Relaxed surfaces of KGePd2 (P63/mmc)

Miller indices refer to the conventional cell with roughly a = 4.2 Å, c = 11.8 Å. A slab's termination, or an adsorbate's site, needn't be the most stable one. Unless it was free, the lattice is the bulk crystal's, which may come from another functional.

A (0001) slab (4 Ge, 4 K and 8 Pd atoms), relaxed in r2SCAN:
16
Lattice="4.3218 0 0 0 7.4855 0 0 0 27.3392" pbc="T T F"
K 2.161 1.263 8.11
Pd 0 2.479 10.27
Pd 2.161 6.246 10.251
Ge 2.161 3.744 10.724
Ge 0 7.48 10.742
Pd 0 4.986 11.149
Pd 2.161 1.25 11.251
K 2.161 6.236 13.648
K 0 2.494 13.691
Pd 0 4.993 16.088
Pd 2.161 1.244 16.19
Ge 0 0.002 16.615
Ge 2.161 3.738 16.597
Pd 0 2.503 17.089
Pd 2.161 6.222 17.069
K 0 5.005 19.229

A (11-24) slab (12 Ge, 12 K and 24 Pd atoms), relaxed in r2SCAN:
48
Lattice="7.4855 0 0 0 14.6103 0 0 0 24.8127" pbc="T T F"
Pd 5.103 1.935 7.873
K 1.259 5.972 7.902
Pd 2.382 9.241 7.873
K 6.226 13.277 7.902
Ge 0.07 2.206 8.256
Ge 7.415 9.511 8.256
Pd 2.51 2.554 8.369
Pd 4.976 9.859 8.369
Pd 1.291 0.479 9.541
Pd 6.194 7.784 9.541
Ge 3.78 0.921 9.752
K 5.006 4.599 9.755
Ge 3.706 8.227 9.752
K 2.479 11.904 9.755
Pd 6.262 1.265 10.146
Pd 1.224 8.57 10.146
Pd 2.521 6.515 11.264
Pd 4.965 13.82 11.264
K 1.324 3.288 11.507
Ge 7.474 6.908 11.47
K 6.161 10.594 11.507
Ge 0.011 14.213 11.47
Pd 2.524 0.021 11.855
Pd 4.962 7.326 11.855
Pd 6.266 5.276 12.958
Pd 1.219 12.581 12.958
K 5.067 2.008 13.306
Ge 3.754 5.693 13.343
K 2.419 9.313 13.306
Ge 3.731 12.998 13.343
Pd 1.222 6.086 13.548
Pd 6.264 13.391 13.548
Pd 2.519 4.031 14.667
Pd 4.966 11.336 14.667
K 1.263 0.697 15.058
Ge 0.037 4.375 15.061
K 6.222 8.002 15.058
Ge 7.448 11.68 15.061
Pd 5.034 4.817 15.272
Pd 2.452 12.122 15.272
Pd 6.253 2.742 16.444
Pd 1.233 10.047 16.444
Ge 3.813 3.09 16.556
Ge 3.673 10.395 16.556
Pd 1.36 3.361 16.94
K 2.484 6.63 16.911
Pd 6.125 10.666 16.94
K 5.002 13.935 16.911

A (11-20) slab (10 Ge, 10 K and 20 Pd atoms), relaxed in r2SCAN:
40
Lattice="7.4855 0 0 0 11.7792 0 0 0 24.2035" pbc="T T F"
K 2.433 2.945 7.516
K 5.052 8.834 7.516
Pd 5.049 0.351 7.791
Pd 5.049 5.538 7.791
Pd 2.436 6.241 7.791
Pd 2.436 11.428 7.791
Ge 0 0 7.965
Ge 0 5.89 7.965
K 6.159 2.945 9.795
K 1.326 8.834 9.795
Ge 3.743 0 9.87
Ge 3.743 5.89 9.87
Pd 1.266 0.479 10.028
Pd 1.266 5.411 10.028
Pd 6.219 6.368 10.028
Pd 6.219 11.3 10.028
Ge 0 0 12.102
Pd 4.914 0.578 12.102
K 2.432 2.945 12.102
Pd 4.914 5.312 12.102
Ge 0 5.89 12.102
Pd 2.571 6.468 12.102
K 5.054 8.834 12.102
Pd 2.571 11.201 12.102
Pd 1.266 0.479 14.175
Pd 1.266 5.411 14.175
Pd 6.219 6.368 14.175
Pd 6.219 11.3 14.175
Ge 3.743 0 14.334
Ge 3.743 5.89 14.334
K 6.159 2.945 14.408
K 1.326 8.834 14.408
Ge 0 0 16.238
Ge 0 5.89 16.238
Pd 5.049 0.351 16.412
Pd 5.049 5.538 16.412
Pd 2.436 6.241 16.412
Pd 2.436 11.428 16.412
K 2.433 2.945 16.688
K 5.052 8.834 16.688

A (10-12) slab (8 Ge, 8 K and 16 Pd atoms), relaxed in r2SCAN:
32
Lattice="4.3218 0 0 0 13.9565 0 0 0 27.6338" pbc="T T F"
Pd 0 3.236 7.872
Pd 2.161 11.066 8.431
K 0 13.835 8.463
Ge 2.161 2.88 9.067
Ge 0 10.091 9.212
K 0 6.25 9.356
Pd 2.161 8.908 9.927
Pd 0 2.69 10.42
Pd 2.161 1.19 10.94
Pd 0 8.98 11.492
K 2.161 11.765 11.699
Ge 0 0.983 12.223
Ge 2.161 7.9 12.194
K 2.161 4.116 12.727
Pd 0 6.807 13.048
Pd 2.161 0.677 13.567
Pd 0 13.184 14.067
Pd 2.161 7.054 14.585
K 0 9.745 14.907
Ge 0 5.961 15.44
Ge 2.161 12.878 15.411
K 0 2.096 15.935
Pd 2.161 4.881 16.142
Pd 0 12.671 16.694
Pd 2.161 11.171 17.214
Pd 0 4.953 17.707
K 2.161 7.611 18.278
Ge 2.161 3.77 18.422
Ge 0 10.981 18.567
K 2.161 0.026 19.171
Pd 0 2.795 19.203
Pd 2.161 10.625 19.762

A (11-23) slab (24 Ge, 24 K and 48 Pd atoms), relaxed in r2SCAN with the first 34 atoms held:
96
Lattice="13.9565 0 0 -4.0148 14.4226 0 0 0 26.9187" pbc="T T F"
K -0.86 4.941 11.566
K -2.868 12.152 11.566
Pd 10.224 0.256 11.819
Pd 8.217 7.467 11.819
Ge 9.942 2.767 12.04
Ge 7.934 9.979 12.04
Pd 9.659 5.279 12.26
Pd 7.652 12.49 12.26
K 6.787 0.594 12.513
K 4.78 7.806 12.513
Pd 1.908 3.121 12.765
Pd -0.1 10.332 12.765
Ge 2.963 0.825 12.986
Ge 0.956 8.036 12.986
Pd 2.012 5.74 13.207
Pd 0.004 12.951 13.207
K 13.096 1.056 13.459
K 11.089 8.267 13.459
Pd 8.217 3.582 13.712
Pd 6.209 10.794 13.712
Ge 7.934 6.094 13.933
Ge 5.927 13.305 13.933
Pd 9.659 1.394 14.153
Pd 7.652 8.605 14.153
K 4.78 3.921 14.406
K 2.772 11.132 14.406
Pd -0.1 6.447 14.658
Pd -2.107 13.659 14.658
Ge 0.956 4.151 14.879
Ge -1.051 11.362 14.879
Pd 2.012 1.855 15.1
Pd 0.004 9.066 15.1
K 11.089 4.382 15.352
K 9.081 11.593 15.352
K -0.83 12.706 7.815
Pd 12.317 0.899 8.139
Pd 10.335 8.162 8.146
Ge 11.855 3.314 8.398
Pd 11.549 5.768 8.478
Ge 10.03 10.602 8.46
Pd 9.696 13.033 8.541
K 8.872 1.121 8.584
K 6.933 8.378 8.583
Pd 4.1 3.653 9.077
Pd 2.072 10.85 9.078
Ge 5.024 1.359 9.354
Ge 3.065 8.579 9.388
K 1.242 1.884 9.459
Pd 4.052 6.328 9.485
K -0.66 8.691 9.487
Pd 1.978 13.526 9.452
Pd 10.115 4.091 9.943
Pd 8.19 11.329 9.946
Ge 9.956 6.666 10.118
Ge 7.988 13.877 10.132
Pd 11.708 1.982 10.466
Pd 9.729 9.197 10.488
K 6.827 4.495 10.59
K 4.841 11.701 10.567
Pd 1.883 6.993 10.89
Pd -0.19 14.195 10.869
Ge 0.973 11.907 11.046
Ge 3.02 4.712 11.063
Pd 4.064 2.395 11.398
Pd 2.071 9.616 11.414
Pd 6.169 6.871 15.51
Pd 4.167 14.078 15.515
Ge 7.881 2.178 15.852
Ge 5.922 9.401 15.876
Pd 7.684 4.721 16.029
Pd 5.728 11.959 16.049
K 4.719 0.009 16.339
K 2.732 7.244 16.342
Pd -2.183 9.766 16.432
Pd -0.152 2.566 16.45
Ge 0.9 0.249 16.786
Ge -1.07 7.482 16.801
Pd 0.123 5.193 16.975
Pd -1.968 12.387 16.974
Pd 6.17 3.032 17.433
K 8.983 7.492 17.433
K 10.862 0.678 17.46
Ge 5.859 5.472 17.537
Pd 4.219 10.264 17.467
Ge 3.875 12.693 17.558
Pd 7.497 0.711 17.837
Pd 5.535 7.93 17.846
K 2.718 3.291 18.335
K 0.636 10.512 18.336
Pd 11.986 5.89 18.44
Pd 9.816 13.066 18.376
Ge -0.966 3.63 18.519
Ge 10.789 10.814 18.459
Pd -0.116 1.323 18.778
Pd -2.167 8.567 18.774
K 7.048 11.016 19.104

A (11-23) slab (12 Ge, 12 K and 24 Pd atoms), relaxed in r2SCAN with the first 18 atoms held:
48
Lattice="7.4855 0 0 3.7428 13.4452 0 0 0 26.6663" pbc="T T F"
Pd 6.238 4.519 11.314
K 2.495 0.496 11.566
Pd 9.981 9.918 11.819
Ge 7.486 10.32 12.04
Pd 4.99 10.721 12.26
K 8.733 6.698 12.513
Pd 4.99 2.675 12.765
Ge 7.486 3.076 12.986
Pd 2.495 3.477 13.207
K 9.981 12.9 13.459
Pd 6.238 8.877 13.712
Ge 3.743 9.278 13.933
Pd 8.733 9.679 14.153
K 4.99 5.656 14.406
Pd 1.248 1.633 14.658
Ge 3.743 2.034 14.879
Pd 6.238 2.435 15.1
K 6.238 11.858 15.352
K 2.477 2.592 7.791
Pd 9.888 12.161 8.135
Ge 7.436 12.475 8.45
Pd 5 12.823 8.537
K 8.761 8.917 8.586
Pd 5.034 4.851 8.984
Ge 7.511 5.16 9.295
Pd 2.454 5.536 9.404
K 6.223 1.617 9.648
Pd 6.238 10.904 9.94
Ge 3.726 11.395 10.113
Pd 8.712 11.819 10.473
K 4.999 7.763 10.552
Pd 1.25 3.639 10.867
Ge 3.747 4.132 11.01
Pd 2.513 7.777 15.494
Ge 7.501 8.2 15.856
Pd 4.988 8.69 16.031
K 8.734 4.56 16.325
Pd 4.986 0.533 16.443
Ge 7.492 0.961 16.788
Pd 2.518 1.5 16.972
Pd 6.227 6.753 17.411
Ge 3.791 7.103 17.498
K 9.931 10.616 17.592
Pd 8.822 7.41 17.828
K 5.038 3.508 18.347
Pd 5.035 13.084 18.421
Ge 3.738 0.041 18.497
Pd 6.179 0.304 18.795

A (11-22) slab (12 Ge, 12 K and 24 Pd atoms), relaxed in r2SCAN:
48
Lattice="7.4855 0 0 0 12.547 0 0 0 27.7319" pbc="T T F"
K 1.283 7.478 7.766
Pd 5.095 3.81 8.711
Pd 6.224 9.85 8.679
Ge 3.777 10.147 8.905
Pd 1.328 10.571 8.904
Ge 0.067 4.142 9.009
Pd 2.503 4.52 9.035
K 6.188 0.639 9.39
K 5.044 6.841 9.84
Pd 1.289 2.819 10.704
Pd 2.509 9.026 10.705
Ge 3.778 3.31 10.798
Ge 0.02 9.568 10.78
Pd 5.009 10.022 11.043
Pd 6.256 3.732 11.075
K 2.46 12.347 11.64
K 1.308 6.025 11.886
Pd 4.959 2.067 12.711
Pd 6.258 8.352 12.705
Ge 0.01 2.501 12.801
Ge 3.748 8.866 12.836
Pd 1.226 9.268 13.036
Pd 2.518 3.016 13.056
K 6.207 11.614 13.814
K 5.021 5.293 13.918
Pd 1.225 1.344 14.676
Pd 2.517 7.638 14.696
Ge 3.732 1.859 14.931
Ge 7.48 8.041 14.896
Pd 6.269 2.292 15.02
Pd 4.97 8.555 15.027
K 2.435 10.882 15.846
K 1.283 4.56 16.092
Pd 4.972 0.627 16.657
Pd 6.22 6.884 16.689
Ge 7.451 1.049 16.934
Pd 2.454 1.54 17.028
Ge 3.723 7.339 16.952
Pd 1.233 7.881 17.027
K 6.185 10.065 17.892
K 5.041 3.721 18.342
Ge 3.676 0.218 18.723
Pd 1.24 12.387 18.697
Pd 2.415 6.336 18.828
Ge 7.452 6.76 18.827
Pd 6.133 0.55 19.021
Pd 5.004 7.057 19.053
K 2.46 9.429 19.966

A (11-26) slab (16 Ge, 16 K and 32 Pd atoms), relaxed in r2SCAN:
64
Lattice="7.4855 0 0 0 17.5171 0 0 0 27.1845" pbc="T T F"
K 1.277 4.825 7.64
Pd 2.392 7.773 8.34
Pd 1.313 16.502 8.373
Ge 7.427 7.924 8.741
Ge 3.754 16.622 8.762
Pd 4.997 8.193 8.897
Pd 6.192 16.961 8.926
K 6.218 11.595 9.047
K 4.992 2.617 9.311
Pd 6.215 5.914 9.59
Pd 4.996 14.708 9.696
Ge 3.715 6.314 9.889
Ge 0.003 15.087 9.951
Pd 1.224 6.582 10.39
Pd 2.478 15.335 10.431
K 2.508 9.961 10.691
K 1.215 1.079 10.81
Pd 2.51 4.306 10.938
Pd 1.205 13.084 11.021
Ge 7.466 4.651 11.327
Ge 3.744 13.451 11.408
Pd 4.923 5.021 11.738
Pd 6.287 13.803 11.826
K 6.177 8.312 12.107
K 5.021 17.03 12.191
Pd 6.21 2.822 12.511
Pd 5.007 11.578 12.51
Ge 3.733 3.069 12.872
Ge 0.002 11.831 12.876
Pd 1.263 3.422 13.126
Pd 2.482 12.197 13.186
K 2.454 6.708 13.551
K 1.289 15.455 13.634
Pd 1.261 9.966 13.998
Pd 2.48 1.224 14.059
Ge 0.01 1.577 14.312
Ge 3.74 10.332 14.309
Pd 5.019 1.824 14.674
Pd 6.222 10.585 14.674
K 6.207 5.133 14.994
K 5.052 13.851 15.077
Pd 4.941 8.36 15.359
Pd 6.306 17.142 15.446
Ge 7.485 8.712 15.776
Ge 3.762 17.513 15.858
Pd 1.232 0.34 16.247
Pd 2.538 9.079 16.163
K 2.527 3.567 16.375
K 1.235 12.202 16.494
Pd 1.265 6.828 16.754
Pd 2.519 15.581 16.794
Ge 3.739 7.077 17.234
Ge 0.028 15.849 17.295
Pd 6.232 7.455 17.488
Pd 5.013 16.249 17.595
K 6.236 2.029 17.874
K 5.01 10.568 18.137
Pd 5.037 5.202 18.258
Pd 6.231 13.97 18.288
Ge 7.475 5.541 18.422
Ge 3.802 14.24 18.444
Pd 2.429 5.661 18.812
Pd 1.35 14.39 18.845
K 2.466 17.338 19.545
